Relaxed surfaces of Ba5BeB2N6 (I4/mmm)

Miller indices refer to the conventional cell with roughly a = 8.1 Å, c = 8.3 Å. A slab's termination, or an adsorbate's site, needn't be the most stable one. Unless it was free, the lattice is the bulk crystal's, which may come from another functional.

A (100) slab (6 B, 15 Ba, 3 Be and 18 N atoms), relaxed in r2SCAN+rVV10:
42
Lattice="8.0859 0 0 0 8.3412 0 0 0 27.9289" pbc="T T F"
Ba 1.791 1.765 8.418
Ba 6.295 6.576 8.418
N 0 0 8.646
Ba 4.043 4.171 9.837
B 0 0 9.981
Be 4.043 0 10.03
N 3.743 1.507 10.045
N 1.319 3.899 10.018
B 0 4.171 9.995
N 6.767 4.442 10.018
N 4.343 6.834 10.045
N 0 0 11.318
Ba 6.226 2.048 11.657
Ba 1.86 6.293 11.657
Ba 2.153 2.152 12.242
Ba 5.933 6.189 12.242
N 4.043 4.171 12.614
Ba 0 0 13.964
N 2.7 0 13.964
B 4.043 0 13.964
N 5.386 0 13.964
N 0 2.642 13.964
Be 0 4.171 13.964
B 4.043 4.171 13.964
N 0 5.699 13.964
N 4.043 4.171 15.315
Ba 5.933 2.152 15.687
Ba 2.153 6.189 15.687
Ba 1.86 2.048 16.272
Ba 6.226 6.293 16.272
N 0 0 16.611
B 0 0 17.948
Be 4.043 0 17.899
N 4.343 1.507 17.884
N 6.767 3.899 17.911
B 0 4.171 17.934
N 1.319 4.442 17.911
N 3.743 6.834 17.884
Ba 4.043 4.171 18.092
N 0 0 19.283
Ba 6.295 1.765 19.511
Ba 1.791 6.576 19.511

A (100) slab (6 B, 15 Ba, 3 Be and 18 N atoms), relaxed in r2SCAN+rVV10 with the first 14 atoms held:
42
Lattice="8.0859 0 0 0 8.3412 0 0 0 29.2742" pbc="T T F"
N 0 0 13.288
Ba 2.021 2.085 13.964
Ba 6.064 2.085 13.964
Ba 2.021 6.256 13.964
Ba 6.064 6.256 13.964
N 4.043 4.171 14.641
Ba 0 0 15.986
N 2.698 0 15.986
B 4.043 0 15.986
N 5.388 0 15.986
N 0 2.639 15.986
Be 0 4.171 15.986
B 4.043 4.171 15.986
N 0 5.703 15.986
Ba 0 0 7.351
Be 0 4.171 8.241
N 2.692 0 8.343
B 4.043 0 8.284
N 5.394 0 8.343
N 0 2.63 8.416
N 0 5.712 8.416
Ba 1.901 1.935 9.911
Ba 6.185 1.935 9.911
Ba 1.901 6.407 9.911
Ba 6.185 6.407 9.911
N 0 0 10.593
B 0 0 11.939
Ba 4.043 4.171 11.907
B 0 4.171 12.128
Be 4.043 0 12.193
N 1.35 4.171 12.152
N 6.736 4.171 12.152
N 4.043 1.541 12.256
N 4.043 6.8 12.256
N 4.043 4.171 17.353
Ba 1.94 2.058 17.894
Ba 6.146 2.058 17.894
Ba 1.94 6.284 17.894
Ba 6.146 6.284 17.894
N 0 0 18.364
B 0 0 19.759
N 0 0 21.056

A (001) slab (6 B, 15 Ba, 3 Be and 18 N atoms), relaxed in r2SCAN+rVV10:
42
Lattice="8.0859 0 0 0 8.0859 0 0 0 28.3118" pbc="T T F"
Ba 6.391 1.695 8.386
Ba 1.695 6.391 8.386
N 0 0 8.556
Ba 4.043 4.043 9.956
Be 0 0 10.07
B 4.043 0 10.1
N 4.306 1.321 10.118
N 6.765 3.78 10.118
B 0 4.043 10.1
N 1.321 4.306 10.118
N 3.78 6.765 10.118
N 0 0 11.566
Ba 1.93 1.93 11.804
Ba 6.155 6.155 11.804
Ba 5.982 2.104 12.34
Ba 2.104 5.982 12.34
N 4.043 4.043 12.605
Ba 0 0 14.156
N 2.699 0 14.156
B 4.043 0 14.156
N 5.387 0 14.156
N 0 2.699 14.156
B 0 4.043 14.156
Be 4.043 4.043 14.156
N 0 5.387 14.156
N 4.043 4.043 15.707
Ba 2.104 2.104 15.972
Ba 5.982 5.982 15.972
Ba 6.155 1.93 16.508
Ba 1.93 6.155 16.508
N 0 0 16.746
Be 0 0 18.242
B 4.043 0 18.212
N 3.78 1.321 18.194
N 1.321 3.78 18.194
B 0 4.043 18.212
N 6.765 4.306 18.194
N 4.306 6.765 18.194
Ba 4.043 4.043 18.355
N 0 0 19.756
Ba 1.695 1.695 19.926
Ba 6.391 6.391 19.926
